Relaxed structures from a DFT study of the reaction Si2H6(g) → Si2H5* + H* (dissociative adsorption) at the two atoms of one dimer (bare Si and bare Si) on clean Si(001)-2×1, strained by +3.0% in its plane

They can include metastable forms and reference structures, such as a clean host or a free molecule. Learned potentials proposed many of the starting structures, and made any amorphous part.

A slab (H38Si114), relaxed in r2SCAN+rVV10 with the first 64 atoms held:
152
Lattice="15.836 0 0 0 15.836 0 0 0 27.5" pbc="T T F"
H 1.98 0.826 6
H 5.939 0.826 6
H 9.898 0.826 6
H 13.857 0.826 6
H 1.98 3.134 6
H 5.939 3.134 6
H 9.898 3.134 6
H 13.857 3.134 6
H 1.98 4.785 6
H 5.939 4.785 6
H 9.898 4.785 6
H 13.857 4.785 6
H 1.98 7.093 6
H 5.939 7.093 6
H 9.898 7.093 6
H 13.857 7.093 6
H 1.98 8.743 6
H 5.939 8.743 6
H 9.898 8.743 6
H 13.857 8.743 6
H 1.98 11.052 6
H 5.939 11.052 6
H 9.898 11.052 6
H 13.857 11.052 6
H 1.98 12.703 6
H 5.939 12.703 6
H 9.898 12.703 6
H 13.857 12.703 6
H 1.98 15.011 6
H 5.939 15.011 6
H 9.898 15.011 6
H 13.857 15.011 6
Si 1.98 1.98 6.942
Si 5.939 1.98 6.942
Si 9.898 1.98 6.942
Si 13.857 1.98 6.942
Si 1.98 5.939 6.942
Si 5.939 5.939 6.942
Si 9.898 5.939 6.942
Si 13.857 5.939 6.942
Si 1.98 9.898 6.942
Si 5.939 9.898 6.942
Si 9.898 9.898 6.942
Si 13.857 9.898 6.942
Si 1.98 13.857 6.942
Si 5.939 13.857 6.942
Si 9.898 13.857 6.942
Si 13.857 13.857 6.942
Si 0 1.98 8.273
Si 3.959 1.98 8.273
Si 7.918 1.98 8.273
Si 11.877 1.98 8.273
Si 0 5.939 8.273
Si 3.959 5.939 8.273
Si 7.918 5.939 8.273
Si 11.877 5.939 8.273
Si 0 9.898 8.273
Si 3.959 9.898 8.273
Si 7.918 9.898 8.273
Si 11.877 9.898 8.273
Si 0 13.857 8.273
Si 3.959 13.857 8.273
Si 7.918 13.857 8.273
Si 11.877 13.857 8.273
Si 4.019 0 9.598
Si 7.904 0 9.602
Si 11.933 0 9.6
Si 15.821 0 9.602
Si 3.972 3.961 9.603
Si 7.86 3.962 9.6
Si 11.889 3.96 9.604
Si 15.773 3.96 9.597
Si 4.021 7.918 9.593
Si 7.907 7.918 9.602
Si 11.942 7.918 9.594
Si 15.821 7.919 9.6
Si 3.973 11.875 9.604
Si 7.861 11.874 9.599
Si 11.893 11.877 9.602
Si 15.775 11.875 9.598
Si 2.013 0 10.821
Si 9.926 0.001 10.828
Si 1.942 3.963 10.822
Si 9.865 3.97 10.829
Si 2.015 7.919 10.812
Si 9.938 7.919 10.817
Si 1.945 11.871 10.825
Si 9.869 11.87 10.824
Si 5.966 0 11.036
Si 13.882 0 11.037
Si 5.911 3.961 11.036
Si 13.828 3.963 11.035
Si 5.964 7.918 11.029
Si 13.884 7.919 11.034
Si 5.913 11.873 11.037
Si 13.83 11.872 11.036
Si 1.978 1.982 12.106
Si 9.893 1.984 12.109
Si 1.975 5.946 12.099
Si 9.901 5.946 12.11
Si 1.983 9.889 12.108
Si 9.909 9.896 12.1
Si 1.979 13.855 12.105
Si 9.893 13.853 12.107
Si 5.939 1.982 12.422
Si 13.856 1.983 12.42
Si 5.937 5.945 12.419
Si 13.844 5.943 12.423
Si 5.943 9.889 12.421
Si 13.846 9.893 12.425
Si 5.94 13.854 12.422
Si 13.856 13.852 12.421
Si 3.83 1.886 13.621
Si 11.746 1.897 13.617
Si 0.128 2.083 13.625
Si 8.044 2.088 13.628
Si 0.121 5.844 13.617
Si 8.055 5.868 13.604
Si 3.824 6.05 13.615
Si 11.745 6.069 13.643
Si 3.834 9.785 13.63
Si 11.745 9.768 13.643
Si 0.124 9.987 13.622
Si 8.069 9.972 13.59
Si 8.045 13.744 13.627
Si 0.129 13.752 13.623
Si 11.745 13.935 13.618
Si 3.83 13.951 13.62
Si 1.005 0 14.331
Si 2.949 3.97 14.321
Si 10.875 3.99 14.315
Si 1.005 7.914 14.341
Si 10.867 11.844 14.32
Si 2.954 11.866 14.328
Si 8.91 15.834 14.329
Si 8.879 7.922 14.496
Si 11.132 -0.001 14.935
Si 3.228 0.001 14.969
Si 0.729 3.967 14.979
Si 8.651 3.985 14.96
Si 3.239 7.912 15.011
Si 8.64 11.847 14.967
Si 0.732 11.868 14.976
Si 11.213 7.918 15.108
H 6.14 8.968 15.863
H 5.615 5.313 16.031
H 8.275 7.859 16.174
Si 6.877 8.118 16.824
Si 5.932 6.027 17.291
H 7.254 8.898 18.028
H 6.907 5.254 18.097
H 4.696 6.265 18.076

A slab (H38Si114), relaxed in r2SCAN+rVV10 with the first 64 atoms held:
152
Lattice="15.836 0 0 0 15.836 0 0 0 27.5" pbc="T T F"
H 1.98 0.826 6
H 5.939 0.826 6
H 9.898 0.826 6
H 13.857 0.826 6
H 1.98 3.134 6
H 5.939 3.134 6
H 9.898 3.134 6
H 13.857 3.134 6
H 1.98 4.785 6
H 5.939 4.785 6
H 9.898 4.785 6
H 13.857 4.785 6
H 1.98 7.093 6
H 5.939 7.093 6
H 9.898 7.093 6
H 13.857 7.093 6
H 1.98 8.743 6
H 5.939 8.743 6
H 9.898 8.743 6
H 13.857 8.743 6
H 1.98 11.052 6
H 5.939 11.052 6
H 9.898 11.052 6
H 13.857 11.052 6
H 1.98 12.703 6
H 5.939 12.703 6
H 9.898 12.703 6
H 13.857 12.703 6
H 1.98 15.011 6
H 5.939 15.011 6
H 9.898 15.011 6
H 13.857 15.011 6
Si 1.98 1.98 6.942
Si 5.939 1.98 6.942
Si 9.898 1.98 6.942
Si 13.857 1.98 6.942
Si 1.98 5.939 6.942
Si 5.939 5.939 6.942
Si 9.898 5.939 6.942
Si 13.857 5.939 6.942
Si 1.98 9.898 6.942
Si 5.939 9.898 6.942
Si 9.898 9.898 6.942
Si 13.857 9.898 6.942
Si 1.98 13.857 6.942
Si 5.939 13.857 6.942
Si 9.898 13.857 6.942
Si 13.857 13.857 6.942
Si 0 1.98 8.273
Si 3.959 1.98 8.273
Si 7.918 1.98 8.273
Si 11.877 1.98 8.273
Si 0 5.939 8.273
Si 3.959 5.939 8.273
Si 7.918 5.939 8.273
Si 11.877 5.939 8.273
Si 0 9.898 8.273
Si 3.959 9.898 8.273
Si 7.918 9.898 8.273
Si 11.877 9.898 8.273
Si 0 13.857 8.273
Si 3.959 13.857 8.273
Si 7.918 13.857 8.273
Si 11.877 13.857 8.273
Si 4.02 0 9.597
Si 7.904 0 9.601
Si 11.934 0 9.599
Si 15.821 0 9.602
Si 3.973 3.96 9.604
Si 7.86 3.961 9.6
Si 11.889 3.961 9.606
Si 15.773 3.959 9.597
Si 4.02 7.918 9.594
Si 7.907 7.918 9.603
Si 11.941 7.917 9.595
Si 15.821 7.917 9.601
Si 3.973 11.876 9.602
Si 7.861 11.875 9.598
Si 11.893 11.877 9.602
Si 15.774 11.876 9.597
Si 2.013 0 10.821
Si 9.927 0.001 10.826
Si 1.943 3.96 10.822
Si 9.864 3.97 10.831
Si 2.014 7.915 10.815
Si 9.937 7.92 10.82
Si 1.944 11.874 10.82
Si 9.869 11.872 10.824
Si 5.965 0.001 11.034
Si 13.882 0 11.035
Si 5.913 3.961 11.036
Si 13.83 3.963 11.037
Si 5.964 7.918 11.029
Si 13.885 7.917 11.035
Si 5.912 11.875 11.033
Si 13.831 11.872 11.036
Si 1.978 1.979 12.107
Si 9.894 1.982 12.109
Si 1.98 5.94 12.105
Si 9.902 5.948 12.116
Si 1.978 9.892 12.101
Si 9.908 9.899 12.103
Si 1.979 13.855 12.105
Si 9.894 13.854 12.106
Si 5.939 1.981 12.421
Si 13.855 1.981 12.421
Si 5.939 5.944 12.42
Si 13.849 5.941 12.425
Si 5.94 9.893 12.416
Si 13.848 9.893 12.425
Si 5.938 13.855 12.418
Si 13.856 13.854 12.419
Si 3.831 1.883 13.622
Si 11.745 1.895 13.619
Si 0.126 2.08 13.625
Si 8.043 2.085 13.626
Si 0.126 5.845 13.625
Si 8.053 5.863 13.611
Si 3.832 6.039 13.622
Si 11.749 6.064 13.643
Si 3.83 9.792 13.615
Si 11.748 9.767 13.643
Si 0.127 9.987 13.62
Si 8.063 9.975 13.59
Si 0.128 13.758 13.622
Si 8.042 13.751 13.623
Si 11.746 13.939 13.617
Si 3.832 13.953 13.62
Si 1.008 0.001 14.334
Si 8.915 -0.001 14.329
Si 2.951 3.962 14.332
Si 10.874 3.987 14.322
Si 1.016 7.916 14.344
Si 10.876 11.846 14.319
Si 2.955 11.871 14.327
Si 8.873 7.923 14.502
Si 11.137 15.834 14.947
Si 3.234 -0.001 14.976
Si 0.726 3.962 14.981
Si 8.648 3.979 14.961
Si 3.251 7.918 14.994
Si 0.73 11.871 14.969
Si 8.644 11.856 14.961
Si 11.209 7.913 15.099
H 5.708 10.39 15.921
H 7.985 7.854 16.036
Si 8.013 8.719 17.341
H 9.303 9.437 17.339
Si 6.107 10.087 17.317
H 5.004 9.382 18.014
H 6.451 11.339 18.034
H 8.013 7.645 18.365

A slab (H38Si114), relaxed in r2SCAN+rVV10 with the first 64 atoms held:
152
Lattice="15.836 0 0 0 15.836 0 0 0 27.5" pbc="T T F"
H 1.98 0.826 6
H 5.939 0.826 6
H 9.898 0.826 6
H 13.857 0.826 6
H 1.98 3.134 6
H 5.939 3.134 6
H 9.898 3.134 6
H 13.857 3.134 6
H 1.98 4.785 6
H 5.939 4.785 6
H 9.898 4.785 6
H 13.857 4.785 6
H 1.98 7.093 6
H 5.939 7.093 6
H 9.898 7.093 6
H 13.857 7.093 6
H 1.98 8.743 6
H 5.939 8.743 6
H 9.898 8.743 6
H 13.857 8.743 6
H 1.98 11.052 6
H 5.939 11.052 6
H 9.898 11.052 6
H 13.857 11.052 6
H 1.98 12.703 6
H 5.939 12.703 6
H 9.898 12.703 6
H 13.857 12.703 6
H 1.98 15.011 6
H 5.939 15.011 6
H 9.898 15.011 6
H 13.857 15.011 6
Si 1.98 1.98 6.942
Si 5.939 1.98 6.942
Si 9.898 1.98 6.942
Si 13.857 1.98 6.942
Si 1.98 5.939 6.942
Si 5.939 5.939 6.942
Si 9.898 5.939 6.942
Si 13.857 5.939 6.942
Si 1.98 9.898 6.942
Si 5.939 9.898 6.942
Si 9.898 9.898 6.942
Si 13.857 9.898 6.942
Si 1.98 13.857 6.942
Si 5.939 13.857 6.942
Si 9.898 13.857 6.942
Si 13.857 13.857 6.942
Si 0 1.98 8.273
Si 3.959 1.98 8.273
Si 7.918 1.98 8.273
Si 11.877 1.98 8.273
Si 0 5.939 8.273
Si 3.959 5.939 8.273
Si 7.918 5.939 8.273
Si 11.877 5.939 8.273
Si 0 9.898 8.273
Si 3.959 9.898 8.273
Si 7.918 9.898 8.273
Si 11.877 9.898 8.273
Si 0 13.857 8.273
Si 3.959 13.857 8.273
Si 7.918 13.857 8.273
Si 11.877 13.857 8.273
Si 4.019 0 9.596
Si 7.903 0.001 9.602
Si 11.935 0 9.599
Si 15.822 0 9.602
Si 3.971 3.959 9.602
Si 7.859 3.961 9.599
Si 11.893 3.959 9.603
Si 15.776 3.959 9.595
Si 4.02 7.918 9.595
Si 7.906 7.918 9.604
Si 11.941 7.918 9.597
Si 15.824 7.918 9.602
Si 3.972 11.876 9.603
Si 7.859 11.875 9.6
Si 11.89 11.876 9.604
Si 15.775 11.877 9.595
Si 2.014 0 10.821
Si 9.928 0.001 10.824
Si 1.944 3.959 10.822
Si 9.867 3.964 10.823
Si 2.016 7.918 10.821
Si 9.936 7.917 10.822
Si 1.944 11.877 10.821
Si 9.864 11.867 10.828
Si 5.963 0.001 11.034
Si 13.883 0.002 11.036
Si 5.91 3.96 11.034
Si 13.832 3.961 11.033
Si 5.963 7.919 11.032
Si 13.886 7.918 11.036
Si 5.911 11.875 11.037
Si 13.832 11.877 11.033
Si 1.978 1.979 12.106
Si 9.891 1.982 12.108
Si 1.98 5.939 12.105
Si 9.9 5.937 12.105
Si 1.979 9.897 12.106
Si 9.896 9.892 12.113
Si 1.978 13.856 12.105
Si 9.894 13.855 12.105
Si 5.935 1.98 12.419
Si 13.855 1.984 12.422
Si 5.938 5.942 12.419
Si 13.855 5.937 12.421
Si 5.937 9.893 12.423
Si 13.856 9.9 12.419
Si 5.934 13.857 12.42
Si 13.857 13.856 12.421
Si 3.829 1.879 13.625
Si 11.744 1.902 13.621
Si 0.127 2.079 13.625
Si 8.037 2.091 13.624
Si 0.128 5.841 13.623
Si 8.058 5.845 13.594
Si 3.831 6.04 13.623
Si 11.754 6.047 13.634
Si 3.83 9.798 13.626
Si 11.754 9.792 13.628
Si 0.128 9.997 13.625
Si 8.053 9.973 13.615
Si 0.129 13.757 13.625
Si 8.041 13.759 13.618
Si 11.746 13.949 13.617
Si 3.828 13.957 13.625
Si 1.009 0 14.335
Si 8.91 0.009 14.329
Si 2.952 3.959 14.333
Si 10.858 3.984 14.333
Si 1.007 7.92 14.337
Si 2.95 11.878 14.334
Si 10.872 11.862 14.322
Si 8.854 7.906 14.502
Si 11.134 0.006 14.947
Si 3.234 0 14.987
Si 0.728 3.96 14.98
Si 8.621 3.975 14.985
Si 3.233 7.918 14.986
Si 11.202 7.923 15.038
Si 0.725 11.877 14.984
Si 8.645 11.867 14.953
H 8.138 7.696 16.06
H 10.749 5.582 17.072
H 9.266 9.513 17.241
Si 8.806 8.12 17.43
Si 10.414 6.566 18.125
H 7.539 8.123 18.216
H 11.605 7.323 18.573
H 9.835 5.836 19.288
